Relaxed structures from a DFT study of a Si dangling bond (backed by two Si and one O) near the interface of HfO2/SiO2 on Si(001)

They can include metastable forms and reference structures, such as a clean host or a free molecule. Learned potentials proposed many of the starting structures, and made any amorphous part.

A reaction's end (ClH4Hf33O130Si122, net moment 1 μB), relaxed in r2SCAN:
290
Lattice="10.8885 0 0 0 10.8885 0 1.0762 -0.3654 37.9438" pbc="T T T"
O 2.855 2.727 0.123
O 8.316 8.112 0.177
Si 9.46 9.267 0.242
Si 4.034 3.853 0.267
Si 1.592 1.732 0.398
Si 2.003 7.045 0.354
Si 4.102 9.384 0.391
Si 7.511 1.796 0.545
Si 7.199 6.97 0.474
Si 9.182 3.575 0.58
Si 0.241 8.144 1.517
Si 2.825 0.047 1.587
Si 5.675 2.777 1.629
Si 8.483 0.017 1.691
Si 3.028 5.46 1.697
Si 5.63 8.193 1.718
Si 0.1 2.762 1.831
Si 8.306 5.38 1.77
Si 4.27 1.373 2.948
Si 1.56 4.155 3.044
Si 9.782 6.79 2.968
Si 1.528 9.526 2.973
Si 7.032 9.57 3.02
Si 6.926 4.099 3.134
Si 4.341 6.8 3.103
Si 9.782 1.291 3.17
Si 2.926 2.733 4.347
Si 8.401 8.161 4.34
Si 5.626 0.022 4.355
Si 8.346 2.7 4.415
Si 0.21 5.484 4.41
Si 2.909 8.183 4.359
Si 5.642 5.461 4.508
Si 0.254 10.83 4.468
Si 9.732 4.086 5.745
Si 4.283 9.536 5.733
Si 1.604 1.367 5.758
Si 6.976 1.355 5.756
Si 4.247 4.073 5.775
Si 1.561 6.838 5.752
Si 7.054 6.831 5.774
Si 9.729 9.491 5.769
Si 2.948 0.01 7.126
Si 8.353 -0.012 7.089
Si 0.209 2.72 7.102
Si 5.63 2.718 7.113
Si 8.387 5.441 7.129
Si 2.901 5.463 7.103
Si 11.087 8.148 7.135
Si 5.66 8.186 7.108
Si 9.711 1.353 8.446
Si 4.31 1.361 8.499
Si 1.557 4.104 8.463
Si 6.997 4.073 8.463
Si 4.285 6.805 8.453
Si 9.73 6.799 8.507
Si 1.566 9.521 8.462
Si 7.02 9.539 8.486
Si 11.05 -0.036 9.792
Si 8.337 2.693 9.823
Si 2.947 2.765 9.806
Si 5.639 5.439 9.812
Si 11.085 5.431 9.847
Si 2.949 8.179 9.821
Si 5.682 0.006 9.86
Si 8.36 8.169 9.859
Si 1.558 1.352 11.042
Si 4.32 4.093 11.22
Si 9.678 4.068 11.163
Si 1.574 6.818 11.159
Si 6.957 6.809 11.189
Si 4.338 9.517 11.201
Si 9.708 9.531 11.243
Si 7.02 1.345 11.27
Si 2.954 0.077 12.402
Si 11.046 2.618 12.394
Si 2.962 5.513 12.514
Si 8.316 5.454 12.519
Si 11.127 8.174 12.547
Si 5.67 2.729 12.631
Si 5.67 8.155 12.636
Si 8.324 -0.056 12.681
Si 1.55 4.003 13.62
Si 9.7 6.826 13.849
Si 1.671 9.595 13.763
Si 4.278 1.32 13.917
Si 9.78 1.307 13.92
Si 7.03 4.11 13.994
Si 4.157 6.823 14.177
Si 7.004 9.46 14.151
Si 10.908 5.157 14.891
Si 2.618 2.524 15.058
H 3.474 5.831 15.138
Si 0.553 0.179 15.17
Si 8.74 2.971 15.173
Si 5.115 10.422 15.228
Si 5.933 5.757 15.318
Si 3.3 8.818 15.256
Si 8.291 7.851 15.463
O 1.558 1.398 15.591
O 9.875 4.1 15.633
O 7.154 6.732 15.78
Cl 1.244 6.249 16.155
O 3.028 3.344 16.399
O 8.18 2.23 16.512
H 5.406 -0.021 16.621
O 11.193 10.276 16.589
O 5.22 5.39 16.734
O 2.554 8.802 16.751
O 8.967 8.116 16.942
Si 1.286 9.418 17.581
Si 7.868 2.712 18.027
Si 2.582 3.407 17.956
O 6.456 3.5 17.968
O 1.05 3.965 18.11
Si 5.332 4.645 18.148
O 9.999 5.931 18.064
Si 9.806 7.533 18.22
O 11.238 8.29 18.274
O 9.221 3.482 18.517
O 2.7 1.927 18.577
O 3.818 4.254 18.617
Si 10.495 4.505 18.682
O 1.926 10.314 18.761
O 7.504 1.459 18.952
O 5.959 5.577 19.314
Si 2.073 0.823 19.559
O 9.003 7.797 19.64
O 0.582 1.37 19.929
O 6.693 10.071 19.997
Si 7.562 0.543 20.267
O 10.732 4.739 20.253
O 9.159 0.271 20.473
Si 6.389 5.196 20.831
O 2.949 0.634 20.897
Si 10.409 1.069 21.084
O 7.83 4.536 21.108
Si 9.195 8.018 21.239
Hf 6.002 8.811 21.325
O 5.278 4.167 21.453
O 6.384 6.673 21.526
O 7.089 1.225 21.647
O 10.36 8.979 21.622
O 3.254 5.778 21.676
O 10.03 2.437 21.943
Hf 9.717 4.485 21.857
O 4.148 8.251 21.895
O 9.317 6.6 22.079
O 7.855 8.588 22.076
O 2.838 3.17 22.194
Si 3.884 4.386 22.21
O 1.549 7.718 22.163
O 11.079 0.309 22.352
Si 3.013 7.205 22.382
O 5.4 10.294 22.582
Hf 3.144 1.06 22.814
Hf 0.697 9.256 23.142
O 11.296 4.845 23.166
Hf 7.587 6.658 23.346
O 2.592 9.975 23.301
Hf 6.58 0.871 23.538
O 4.905 1.98 23.591
O 1.591 1.837 23.768
O 6.472 5.028 23.828
O 3.841 4.623 23.867
Hf 10.437 1.56 23.98
O 8.407 2 24.021
O 8.862 4.888 23.967
O 3.347 7.227 24.057
O 5.883 7.636 24.05
Hf 4.442 9.214 24.132
Hf 1.846 3.852 24.192
O 11.466 7.846 24.675
O 10.631 10.614 24.741
Hf 10.433 6.053 24.753
O 8.735 7.473 24.801
O 6.223 10.169 24.895
Hf 7.503 3.625 25.022
Hf 5.043 5.945 24.993
O 3.718 0.361 25.066
O 10.993 3.101 25.274
O 1.381 5.5 25.49
O 6.579 1.689 25.555
Hf 4.544 2.22 25.732
O 2.718 3.031 25.916
O 5.59 4.032 25.939
Hf 2.162 7.338 26.019
O 3.719 8.795 26.037
O 6.702 6.289 26.332
O 3.764 6.043 26.517
O 8.601 9.784 26.531
O 9.785 6.008 26.623
Hf 6.818 -0.228 26.761
Hf 8.296 7.603 26.794
Hf 10.52 10.433 26.796
O 1.451 0.791 26.851
O 7.996 3.772 26.914
O 1.281 9.136 26.876
Hf 3.019 10.494 26.91
O 9.919 1.466 27.034
Hf 0.937 2.731 27.166
O 4.69 0.906 27.36
O 6.49 8.832 27.56
Hf 6.507 4.929 27.898
O 9.972 7.961 28.028
O 1.951 6.924 28.081
O 7.265 1.145 28.197
O 10.386 3.926 28.211
O 2.235 3.809 28.328
Hf 8.874 2.507 28.381
O 4.901 3.68 28.456
Hf 3.378 5.486 28.498
O 8.019 6.187 28.558
Hf 9.95 5.866 28.759
O 5.223 6.401 28.855
O 2.769 9.738 28.872
O 10.617 10.348 28.878
Hf 0.833 8.525 28.981
Hf 5.594 1.891 29.206
O 0.921 1.879 29.348
O 7.294 3.48 29.407
Hf 5.76 8.342 29.39
O 5.407 10.499 29.665
O 3.723 1.52 29.899
O 11.068 6.947 30.116
Hf 2.352 2.982 30.203
O 9.275 1.893 30.277
O 2.906 5.124 30.385
O 7.376 8.214 30.367
Hf 3.604 10.377 30.524
Hf 10.895 0.502 30.587
O 9.53 4.678 30.743
O 4.398 8.483 30.89
O 0.915 9.373 30.888
O 5.845 2.512 31.239
Hf 7.922 3.254 31.395
O 1.938 0.869 31.604
O 1.048 3.7 31.653
Si 7.703 8.412 31.936
Si 10.569 4.515 31.959
O 3.494 3.388 32.073
O 7.062 4.938 32.069
Hf 11.157 7.877 32.137
O 9.164 7.851 32.2
O 9.873 0.1 32.275
O 2.386 7.222 32.257
O 7.453 9.961 32.306
Si 4.823 2.605 32.511
Hf 2.506 5.194 32.458
O 7.8 1.715 32.628
O 11.227 5.824 32.625
O 3.2 9.845 32.699
O 6.493 7.599 32.754
Si 8.399 0.254 32.916
O 4.252 1.122 32.882
O 4.715 5.952 32.941
Si 2.737 0.482 32.992
Hf 4.047 7.961 32.956
O 9.749 3.599 33.06
Si 6.364 5.946 33.086
O 5.434 3.32 33.843
O 11.188 8.728 33.926
O 1.912 0.783 34.31
O 2.427 5.202 34.419
O 8.252 0.068 34.539
O 7.175 5.839 34.498
Si 9.97 3.443 34.721
O 3.404 7.623 34.813
O 11.496 2.889 35.06
O 9.246 7.47 35.232
O 3.475 2.544 35.321
O 8.775 2.515 35.251
O 9.627 4.918 35.275
Si 1.943 1.963 35.433
Si 5.102 2.8 35.368
Si 2.43 6.457 35.434
Si 10.743 8.142 35.353
Si 7.799 1.244 35.549
O 6.185 1.571 35.516
Si 8.473 6.064 35.462
O 11.811 6.985 35.725
O 5.431 3.809 36.608
O 10.794 9.228 36.592
O 1.85 1.271 36.897
O 2.856 5.883 36.896
O 8.147 0.777 37.047
O 7.849 5.996 36.96
H 5.828 9.589 37.124
H 10.749 3.634 37.197
O 4.096 7.882 37.861

A reaction's end (ClH4Hf33O130Si122, net moment 1 μB), relaxed in r2SCAN:
290
Lattice="10.8885 0 0 0 10.8885 0 1.0762 -0.3654 37.9438" pbc="T T T"
O 2.845 2.743 0.127
O 8.306 8.126 0.178
Si 9.454 9.278 0.245
Si 4.026 3.866 0.272
Si 1.583 1.745 0.403
Si 1.995 7.056 0.36
Si 4.091 9.398 0.398
Si 7.191 6.982 0.478
Si 7.504 1.808 0.551
Si 9.173 3.59 0.586
Si 0.232 8.156 1.524
Si 2.815 0.062 1.595
Si 5.665 2.79 1.635
Si 8.476 0.03 1.697
Si 3.02 5.474 1.705
Si 5.622 8.206 1.723
Si 0.091 2.776 1.837
Si 8.297 5.395 1.779
Si 4.259 1.389 2.957
Si 9.772 6.806 2.979
Si 1.517 9.542 2.98
Si 7.022 9.585 3.028
Si 6.914 4.114 3.141
Si 1.55 4.17 3.055
Si 4.331 6.817 3.112
Si 9.772 1.307 3.177
Si 5.616 0.038 4.365
Si 2.916 2.749 4.359
Si 8.334 2.716 4.423
Si 0.199 5.501 4.423
Si 2.898 8.202 4.369
Si 8.39 8.177 4.351
Si 0.243 -0.041 4.477
Si 5.632 5.477 4.517
Si 4.27 9.557 5.746
Si 1.592 1.384 5.771
Si 6.965 1.374 5.766
Si 4.237 4.092 5.786
Si 9.716 4.102 5.758
Si 7.044 6.847 5.788
Si 1.551 6.859 5.764
Si 9.719 9.509 5.78
Si 2.936 0.031 7.145
Si 8.342 0.005 7.099
Si 5.622 2.741 7.125
Si 11.084 2.739 7.114
Si 2.89 5.483 7.115
Si 8.376 5.459 7.149
Si 5.644 8.202 7.118
Si 11.078 8.171 7.149
Si 4.294 1.395 8.512
Si 9.698 1.371 8.458
Si 1.538 4.13 8.475
Si 6.981 4.095 8.49
Si 4.273 6.822 8.47
Si 9.727 6.817 8.523
Si 1.555 9.541 8.486
Si 7.007 9.554 8.492
Si 11.037 -0.008 9.813
Si 8.336 2.719 9.84
Si 2.929 2.804 9.821
Si 5.62 5.463 9.845
Si 2.932 8.186 9.844
Si 5.669 0.032 9.854
Si 11.079 5.456 9.877
Si 8.345 8.178 9.865
Si 1.538 1.4 11.058
Si 9.671 4.096 11.194
Si 1.568 6.83 11.214
Si 6.962 6.82 11.215
Si 4.332 9.54 11.19
Si 9.691 9.537 11.244
Si 7.007 1.367 11.264
Si 4.276 4.138 11.261
Si 2.93 0.091 12.378
Si 11.061 2.686 12.439
Si 5.639 2.747 12.609
Si 2.939 5.546 12.631
Si 8.311 5.459 12.571
Si 5.668 8.194 12.629
Si 11.09 8.18 12.571
Si 8.315 -0.042 12.661
Si 1.629 9.63 13.744
Si 1.509 4.074 13.758
Si 4.256 1.33 13.877
Si 9.762 1.325 13.883
Si 9.708 6.82 13.918
Si 6.963 4.104 14.009
Si 4.228 6.974 14.071
Si 7.008 9.494 14.143
Si 2.622 2.511 15.057
Si 10.836 5.156 15.074
Si 0.51 0.212 15.165
Si 8.65 2.902 15.156
Si 3.291 8.902 15.212
Si 5.124 10.468 15.197
Si 5.839 5.77 15.288
Si 8.232 7.839 15.456
O 1.541 1.406 15.589
O 9.729 4.052 15.632
O 7.044 6.758 15.76
O 3.125 3.238 16.422
O 8.179 2.094 16.502
H 5.383 0.03 16.595
O 11.114 10.336 16.595
O 5.114 5.396 16.736
O 2.56 9.046 16.698
H 3.61 5.91 16.781
Cl 2.338 6.236 16.939
O 8.909 8.043 16.947
Si 1.242 9.478 17.55
O 6.511 3.529 17.798
O 10.137 5.876 17.949
Si 7.878 2.676 17.982
Si 2.62 3.308 17.959
O 1.064 3.818 18.089
Si 5.349 4.584 18.132
O 11.253 8.245 18.126
Si 9.839 7.465 18.156
O 9.227 3.453 18.466
O 2.735 1.83 18.583
O 3.874 4.127 18.644
Si 10.532 4.438 18.628
O 1.802 10.281 18.831
O 7.425 1.521 18.992
O 5.989 5.507 19.293
Si 2.058 0.789 19.597
O 9.079 7.692 19.606
O 0.605 1.421 19.979
O 6.7 10.074 19.994
O 10.729 4.709 20.201
Si 7.557 0.554 20.268
O 9.166 0.305 20.412
Si 6.401 5.174 20.826
O 2.944 0.588 20.927
Si 10.397 1.081 21.088
O 7.847 4.534 21.117
Si 9.237 7.983 21.199
Hf 6.015 8.808 21.322
O 5.292 4.149 21.457
O 6.383 6.661 21.496
O 10.389 8.967 21.563
O 7.115 1.201 21.672
O 3.272 5.766 21.67
Hf 9.748 4.483 21.834
O 4.156 8.245 21.881
O 10.016 2.439 21.959
O 7.886 8.555 22.022
O 9.358 6.587 22.078
O 2.855 3.154 22.197
Si 3.898 4.373 22.212
O 1.559 7.701 22.157
O 11.027 0.293 22.359
Si 3.025 7.195 22.371
O 5.414 10.283 22.587
Hf 3.154 1.049 22.834
Hf 0.697 9.243 23.123
O 11.313 4.837 23.152
Hf 7.603 6.643 23.318
O 2.587 9.959 23.307
Hf 6.587 0.859 23.556
O 4.92 1.978 23.599
O 1.584 1.825 23.755
O 6.482 5.026 23.82
O 3.849 4.616 23.866
Hf 10.432 1.548 23.99
O 8.408 1.986 24.037
O 8.873 4.874 23.954
O 3.361 7.22 24.048
O 5.898 7.631 24.022
Hf 4.448 9.2 24.125
Hf 1.852 3.841 24.189
Hf 10.438 6.043 24.741
O 11.469 7.838 24.66
O 10.637 10.6 24.745
O 8.733 7.46 24.784
O 6.219 10.158 24.906
Hf 7.512 3.622 25.016
Hf 5.055 5.944 24.985
O 3.717 0.363 25.056
O 11 3.098 25.272
O 1.388 5.495 25.479
O 6.584 1.681 25.57
Hf 4.553 2.219 25.741
O 2.723 3.022 25.912
O 5.599 4.031 25.93
Hf 2.165 7.331 26.01
O 3.724 8.789 26.029
O 6.703 6.289 26.327
O 3.771 6.04 26.509
O 8.6 9.778 26.527
O 9.791 6.007 26.613
Hf 6.816 -0.235 26.771
O 1.453 0.785 26.849
Hf 8.301 7.598 26.783
Hf 10.52 10.424 26.796
O 8.002 3.771 26.909
O 1.285 9.129 26.869
Hf 3.019 10.487 26.902
O 9.921 1.46 27.029
Hf 0.941 2.725 27.166
O 4.692 0.893 27.359
O 6.493 8.823 27.563
Hf 6.512 4.926 27.892
O 9.978 7.96 28.017
O 1.953 6.917 28.072
O 7.269 1.139 28.205
O 10.39 3.923 28.207
O 2.241 3.803 28.324
Hf 8.877 2.504 28.379
O 4.908 3.668 28.441
Hf 3.38 5.482 28.491
O 8.025 6.186 28.549
Hf 9.955 5.865 28.752
O 5.226 6.392 28.852
O 2.773 9.734 28.864
O 10.621 10.345 28.878
Hf 0.839 8.523 28.978
Hf 5.598 1.887 29.21
O 0.925 1.877 29.345
O 7.299 3.481 29.404
Hf 5.762 8.335 29.391
O 5.409 10.495 29.665
O 3.726 1.519 29.899
O 11.07 6.948 30.111
Hf 2.354 2.981 30.203
O 9.281 1.895 30.274
O 2.91 5.122 30.38
O 7.377 8.212 30.368
Hf 3.603 10.374 30.52
Hf 10.898 0.502 30.587
O 9.533 4.681 30.737
O 4.397 8.48 30.888
O 0.925 9.373 30.885
O 5.846 2.517 31.238
Hf 7.926 3.258 31.394
O 1.94 0.872 31.603
O 1.049 3.703 31.65
Si 7.706 8.413 31.937
Si 10.571 4.519 31.956
O 3.495 3.39 32.072
O 7.065 4.94 32.069
Hf 11.161 7.88 32.137
O 9.168 7.852 32.198
O 9.876 0.101 32.274
O 2.389 7.224 32.256
O 7.457 9.961 32.307
Si 4.826 2.61 32.512
Hf 2.51 5.197 32.457
O 7.803 1.717 32.621
O 11.23 5.828 32.621
O 3.204 9.849 32.697
O 6.495 7.601 32.754
Si 8.402 0.256 32.917
O 4.255 1.126 32.883
O 4.716 5.954 32.939
Si 2.74 0.486 32.992
Hf 4.049 7.964 32.957
O 9.75 3.606 33.057
Si 6.366 5.947 33.087
O 5.434 3.327 33.844
O 11.187 8.733 33.925
O 1.914 0.787 34.31
O 2.428 5.209 34.418
O 8.251 0.076 34.54
O 7.175 5.842 34.5
Si 9.969 3.45 34.719
O 3.405 7.627 34.813
O 11.495 2.894 35.058
O 8.773 2.522 35.246
O 9.245 7.476 35.231
O 3.474 2.549 35.32
O 9.627 4.924 35.273
Si 1.942 1.968 35.434
Si 5.101 2.807 35.371
Si 2.429 6.463 35.436
Si 10.742 8.149 35.354
O 6.185 1.578 35.516
Si 8.473 6.07 35.464
Si 7.798 1.252 35.55
O 11.81 6.992 35.723
O 5.426 3.817 36.611
O 10.792 9.234 36.593
O 1.846 1.28 36.898
O 2.854 5.894 36.9
O 8.146 0.791 37.049
O 7.849 6.003 36.963
H 5.815 9.605 37.131
H 10.736 3.647 37.201
O 4.085 7.897 37.867

A reaction's end (ClH4Hf33O130Si122, net moment 1 μB), relaxed in r2SCAN:
290
Lattice="10.8885 0 0 0 10.8885 0 1.0762 -0.3654 37.9438" pbc="T T T"
O 2.868 2.726 0.175
O 8.332 8.109 0.22
Si 9.477 9.263 0.229
Si 4.047 3.852 0.263
Si 2.019 7.036 0.334
Si 1.601 1.728 0.4
Si 4.123 9.382 0.388
Si 7.527 1.791 0.53
Si 7.212 6.962 0.469
Si 9.202 3.573 0.576
Si 0.261 8.138 1.52
Si 2.844 0.043 1.595
Si 5.694 2.773 1.636
Si 8.5 0.016 1.693
Si 3.04 5.458 1.704
Si 5.648 8.189 1.726
Si 0.11 2.757 1.844
Si 8.324 5.372 1.777
Si 4.29 1.368 2.949
Si 1.577 4.148 3.045
Si 9.802 6.783 2.966
Si 1.546 9.519 2.973
Si 7.053 9.565 3.019
Si 6.944 4.093 3.139
Si 4.355 6.797 3.105
Si 9.795 1.284 3.176
Si 8.42 8.153 4.347
Si 5.646 0.016 4.364
Si 2.945 2.725 4.357
Si 8.363 2.695 4.43
Si 0.227 5.476 4.42
Si 2.926 8.179 4.372
Si 5.657 5.456 4.516
Si 0.271 10.822 4.474
Si 4.304 9.531 5.741
Si 6.996 1.346 5.763
Si 1.622 1.357 5.765
Si 4.266 4.067 5.78
Si 9.752 4.078 5.756
Si 1.582 6.826 5.758
Si 7.074 6.823 5.78
Si 9.751 9.481 5.773
Si 2.968 0.003 7.144
Si 8.375 -0.024 7.1
Si 0.231 2.711 7.119
Si 5.65 2.713 7.122
Si 8.407 5.434 7.147
Si 2.922 5.453 7.121
Si 0.219 8.137 7.144
Si 5.678 8.176 7.123
Si 9.731 1.34 8.454
Si 4.33 1.363 8.507
Si 1.578 4.094 8.48
Si 7.014 4.065 8.474
Si 4.309 6.793 8.469
Si 9.758 6.789 8.52
Si 1.589 9.503 8.47
Si 7.042 9.527 8.493
Si 11.072 -0.054 9.802
Si 8.357 2.684 9.835
Si 2.975 2.765 9.834
Si 5.662 5.427 9.843
Si 2.967 8.162 9.845
Si 5.704 0.007 9.864
Si 11.111 5.423 9.876
Si 8.382 8.152 9.874
Si 1.586 1.332 11.038
Si 9.691 4.058 11.175
Si 1.605 6.799 11.201
Si 6.994 6.79 11.21
Si 4.369 9.511 11.191
Si 7.039 1.342 11.277
Si 4.343 4.092 11.265
Si 9.728 9.514 11.251
Si 2.977 0.058 12.412
Si 11.071 2.599 12.387
Si 8.329 5.418 12.571
Si 2.992 5.507 12.601
Si 11.13 8.147 12.572
Si 5.693 8.157 12.635
Si 8.345 -0.063 12.682
Si 5.701 2.718 12.667
Si 1.56 3.974 13.625
Si 1.686 9.57 13.755
Si 4.298 1.298 13.926
Si 9.805 1.295 13.903
Si 9.715 6.796 13.889
Si 7.027 4.095 14.067
Si 4.259 6.922 14.065
Si 7.024 9.463 14.141
Si 10.954 5.134 14.931
Si 2.629 2.5 15.067
Si 0.561 0.151 15.169
Si 8.773 2.926 15.213
Si 5.141 10.41 15.246
Si 5.848 5.761 15.349
Si 3.315 8.805 15.263
Si 8.264 7.831 15.463
O 1.57 1.365 15.565
O 9.914 4.062 15.631
O 7.084 6.75 15.742
Cl 1.433 6.166 16.099
O 3.019 3.323 16.395
O 8.278 2.11 16.528
H 5.439 -0.032 16.634
O 11.2 10.242 16.567
O 5.094 5.455 16.746
O 2.568 8.796 16.735
O 8.96 8.105 16.91
O 6.428 3.475 17.602
Si 1.294 9.396 17.583
O 10.038 5.916 17.94
Si 7.827 2.722 17.982
Si 2.557 3.371 17.962
O 1.028 3.943 18.088
Si 5.322 4.57 18.088
Si 9.813 7.502 18.182
O 11.252 8.241 18.211
O 9.158 3.538 18.449
O 2.644 1.88 18.539
O 3.823 4.179 18.604
Si 10.468 4.506 18.653
O 1.898 10.293 18.763
O 7.371 1.627 19.04
O 6.083 5.302 19.288
H 5.475 7.935 19.291
Si 2.015 0.811 19.57
O 9.015 7.75 19.579
O 11.403 1.352 19.892
O 6.593 10.232 20.075
O 10.678 4.769 20.211
Si 7.478 0.659 20.338
O 9.08 0.359 20.45
O 2.865 0.657 20.909
Si 6.387 5.058 20.857
Hf 5.897 8.602 20.933
Si 10.357 1.092 21.08
O 7.829 4.433 21.174
Si 9.151 8.006 21.189
O 5.235 4.084 21.472
O 6.32 6.553 21.49
O 10.301 8.977 21.59
O 7.065 1.349 21.722
O 3.327 5.846 21.663
O 10.04 2.47 21.941
Hf 9.719 4.505 21.874
O 7.739 8.51 21.887
O 9.294 6.599 22.043
O 4.203 8.352 21.996
O 1.593 7.798 22.094
O 2.795 3.218 22.208
Si 3.863 4.416 22.232
O 10.997 0.31 22.342
Si 3.038 7.261 22.385
O 4.998 -0.197 22.674
Hf 3.21 1.05 22.825
Hf 0.663 9.274 23.117
O 11.299 4.88 23.163
Hf 7.541 6.704 23.3
O 2.51 10.023 23.383
Hf 6.45 0.958 23.559
O 4.863 2.194 23.719
O 1.575 1.838 23.784
O 6.458 5.064 23.827
O 3.797 4.692 23.876
Hf 10.425 1.577 23.977
O 8.852 4.912 23.951
O 8.401 2.059 24.058
O 3.324 7.258 24.052
O 5.876 7.648 24.076
Hf 4.465 9.274 24.075
Hf 1.834 3.845 24.185
O 11.445 7.855 24.635
Hf 10.417 6.064 24.746
O 10.601 10.628 24.742
O 8.71 7.487 24.778
O 6.276 10.169 24.812
Hf 7.503 3.66 25.009
Hf 5.032 5.983 24.992
O 3.738 0.435 25.117
O 10.968 3.139 25.276
O 1.358 5.53 25.498
O 6.555 1.698 25.601
Hf 4.527 2.291 25.815
O 2.685 3.077 25.943
O 5.593 4.089 25.956
Hf 2.15 7.371 25.979
O 3.701 8.835 25.992
O 6.686 6.319 26.356
O 3.748 6.081 26.519
O 8.586 9.79 26.538
O 9.746 6.022 26.617
Hf 6.802 -0.203 26.712
Hf 8.275 7.617 26.77
Hf 10.506 10.451 26.779
O 1.433 0.813 26.862
O 7.979 3.779 26.922
O 1.257 9.148 26.862
Hf 3.013 10.514 26.881
O 9.908 1.483 27.033
Hf 0.91 2.754 27.148
O 4.692 0.886 27.407
O 6.447 8.865 27.549
Hf 6.48 4.93 27.887
O 9.955 7.963 28.03
O 1.926 6.941 28.072
O 7.265 1.118 28.206
O 10.361 3.935 28.221
O 2.201 3.834 28.342
Hf 8.847 2.511 28.367
O 4.882 3.63 28.416
Hf 3.338 5.515 28.475
O 7.997 6.181 28.572
Hf 9.924 5.88 28.741
O 5.195 6.398 28.86
O 2.764 9.728 28.854
O 10.603 10.357 28.879
Hf 11.707 8.536 28.96
Hf 5.584 1.854 29.203
O 0.913 1.889 29.373
O 7.264 3.467 29.413
Hf 5.741 8.35 29.37
O 5.386 10.496 29.71
O 3.707 1.513 29.925
O 11.049 6.96 30.122
Hf 2.353 2.991 30.194
O 9.255 1.896 30.281
O 2.916 5.139 30.39
O 7.357 8.23 30.36
Hf 3.563 10.367 30.514
Hf 10.88 0.513 30.575
O 9.509 4.672 30.766
O 4.377 8.47 30.891
O 0.933 9.38 30.88
O 5.838 2.498 31.255
Hf 7.908 3.248 31.377
O 1.927 0.866 31.631
O 1.048 3.716 31.651
Si 7.693 8.429 31.923
Si 10.563 4.517 31.965
O 3.488 3.396 32.085
O 7.064 4.934 32.085
Hf 11.148 7.88 32.102
O 9.155 7.876 32.203
O 9.872 0.098 32.281
O 2.375 7.229 32.267
O 7.439 9.974 32.312
Hf 2.496 5.201 32.435
Si 4.815 2.608 32.515
O 11.214 5.832 32.631
O 7.808 1.732 32.659
O 3.209 9.85 32.719
O 6.493 7.606 32.754
Si 8.399 0.26 32.912
O 4.241 1.143 32.942
Hf 4.048 7.966 32.93
Si 2.735 0.483 33.002
O 4.717 5.957 32.951
O 9.776 3.594 33.088
Si 6.364 5.955 33.082
O 5.43 3.33 33.854
O 11.197 8.718 33.923
O 1.916 0.778 34.335
O 2.423 5.197 34.416
O 8.258 0.066 34.545
O 7.177 5.851 34.506
Si 9.983 3.444 34.73
O 3.415 7.627 34.821
O 11.504 2.892 35.105
O 8.798 2.513 35.291
O 9.63 4.912 35.305
O 9.258 7.468 35.26
Si 10.76 8.133 35.339
Si 1.95 1.962 35.441
O 3.482 2.544 35.372
Si 5.107 2.801 35.363
Si 2.442 6.459 35.413
Si 7.809 1.245 35.541
O 6.197 1.581 35.539
Si 8.479 6.062 35.454
O 11.828 6.99 35.756
O 5.437 3.807 36.621
O 10.8 9.225 36.593
O 1.857 1.268 36.917
O 2.875 5.877 36.889
O 7.855 5.997 36.968
O 8.146 0.766 37.052
H 5.85 9.589 37.125
H 10.791 3.654 37.212
O 4.117 7.878 37.881
